Relaxed structures: I4/mmm TaNi2(001) on I41md TaAs(001)

5 cells of TaNi2(001) on 4 of TaAs(001), with [120] along [010]; the film is strained by −1.9% and −1.9% in the plane and +1.6% along its normal. The learned potential PET-MAD placed the film on the substrate, for up to three pairs of terminations. DFT then relaxed up to 6 Å on each side of the interface, with the rest of the substrate held and the rest of the film rigid, and the same atoms of each slab alone.

The interface (16 As, 30 Ni and 31 Ta atoms), relaxed in r2SCAN+rVV10:
77
Lattice="6.8749 0 0 0 6.8749 0 0 0 35.84" pbc="T T F"
As 0.003 1.709 6.902
As 3.441 1.709 6.902
As 0.003 5.146 6.902
As 3.441 5.146 6.902
Ta 1.725 3.426 7.86
Ta 5.163 3.426 7.86
Ta 1.725 6.864 7.86
Ta 5.163 6.864 7.86
As 0.004 3.435 9.864
As 3.442 3.435 9.864
As 0.004 6.873 9.864
As 3.442 6.873 9.864
Ta 1.722 1.717 10.847
Ta 5.16 1.717 10.847
Ta 1.722 5.155 10.847
Ta 5.16 5.155 10.847
As 1.722 3.436 12.8
As 5.159 3.436 12.787
As 1.722 6.873 12.787
As 5.159 6.873 12.791
Ta 3.461 1.716 13.751
Ta 6.872 1.714 13.773
Ta 3.446 5.157 13.773
Ta 6.857 5.156 13.751
As 1.748 1.628 15.689
As 5.165 1.766 15.738
As 5.153 5.108 15.739
As 1.695 5.246 15.69
Ta 0.133 3.381 16.614
Ta 3.311 3.493 16.613
Ta 3.536 0.018 16.748
Ta 6.781 6.857 16.747
Ni 1.536 1.398 18.114
Ni 1.902 5.479 18.115
Ni 3.926 2.409 18.598
Ni 6.383 4.47 18.595
Ni 5.156 0.002 18.727
Ta 1.717 3.438 19.637
Ta 6.01 2.116 19.752
Ta 4.3 4.762 19.752
Ta 3.063 0.574 19.897
Ta 0.374 6.305 19.895
Ni 3.813 2.68 21.131
Ni 6.496 4.2 21.13
Ni 5.156 0.001 21.207
Ni 1.085 1.456 21.18
Ni 2.35 5.421 21.178
Ni 5.863 2.077 22.432
Ni 1.717 3.44 22.441
Ni 4.446 4.802 22.432
Ni 3.083 0.667 22.485
Ni 0.353 6.211 22.485
Ta 5.155 0.002 23.799
Ta 1.03 1.377 23.799
Ta 3.78 2.752 23.799
Ta 6.53 4.127 23.799
Ta 2.405 5.502 23.799
Ni 3.09 0.689 25.121
Ni 5.84 2.064 25.121
Ni 1.715 3.439 25.121
Ni 4.465 4.814 25.121
Ni 0.34 6.189 25.121
Ni 5.149 0.001 26.396
Ni 1.024 1.376 26.396
Ni 3.774 2.751 26.396
Ni 6.524 4.126 26.396
Ni 2.399 5.501 26.396
Ta 3.083 0.683 27.781
Ta 5.833 2.058 27.781
Ta 1.708 3.433 27.781
Ta 4.458 4.808 27.781
Ta 0.333 6.183 27.781
Ni 1.02 1.372 29.052
Ni 3.77 2.747 29.052
Ni 6.52 4.122 29.052
Ni 2.395 5.497 29.052
Ni 5.145 6.872 29.052

The strained slab of I4/mmm TaNi2(001) alone (30 Ni and 15 Ta atoms), relaxed in r2SCAN+rVV10:
45
Lattice="6.8749 0 0 0 6.8749 0 0 0 24" pbc="T T F"
Ni 5.154 0.002 6.741
Ni 1.029 1.377 6.741
Ni 3.779 2.752 6.741
Ni 6.529 4.127 6.741
Ni 2.403 5.502 6.741
Ta 3.091 0.69 8.021
Ta 5.841 2.064 8.021
Ta 1.717 3.44 8.021
Ta 4.467 4.815 8.021
Ta 0.342 6.189 8.022
Ni 5.153 0.003 9.373
Ni 1.029 1.378 9.373
Ni 3.78 2.752 9.373
Ni 6.529 4.126 9.373
Ni 2.405 5.503 9.373
Ni 3.091 0.691 10.652
Ni 5.842 2.064 10.652
Ni 1.717 3.441 10.652
Ni 4.467 4.815 10.652
Ni 0.342 6.19 10.652
Ta 5.154 0.002 12.005
Ta 1.029 1.377 12.005
Ta 3.779 2.752 12.005
Ta 6.529 4.127 12.005
Ta 2.404 5.502 12.005
Ni 3.089 0.69 13.326
Ni 5.839 2.065 13.326
Ni 1.714 3.44 13.326
Ni 4.465 4.815 13.326
Ni 0.339 6.19 13.326
Ni 5.148 0.001 14.602
Ni 1.024 1.376 14.602
Ni 3.773 2.751 14.602
Ni 6.523 4.126 14.602
Ni 2.398 5.501 14.602
Ta 3.082 0.684 15.986
Ta 5.832 2.059 15.986
Ta 1.707 3.434 15.986
Ta 4.457 4.809 15.986
Ta 0.332 6.184 15.986
Ni 1.019 1.373 17.258
Ni 3.769 2.748 17.258
Ni 6.519 4.122 17.258
Ni 2.394 5.497 17.258
Ni 5.144 6.872 17.258
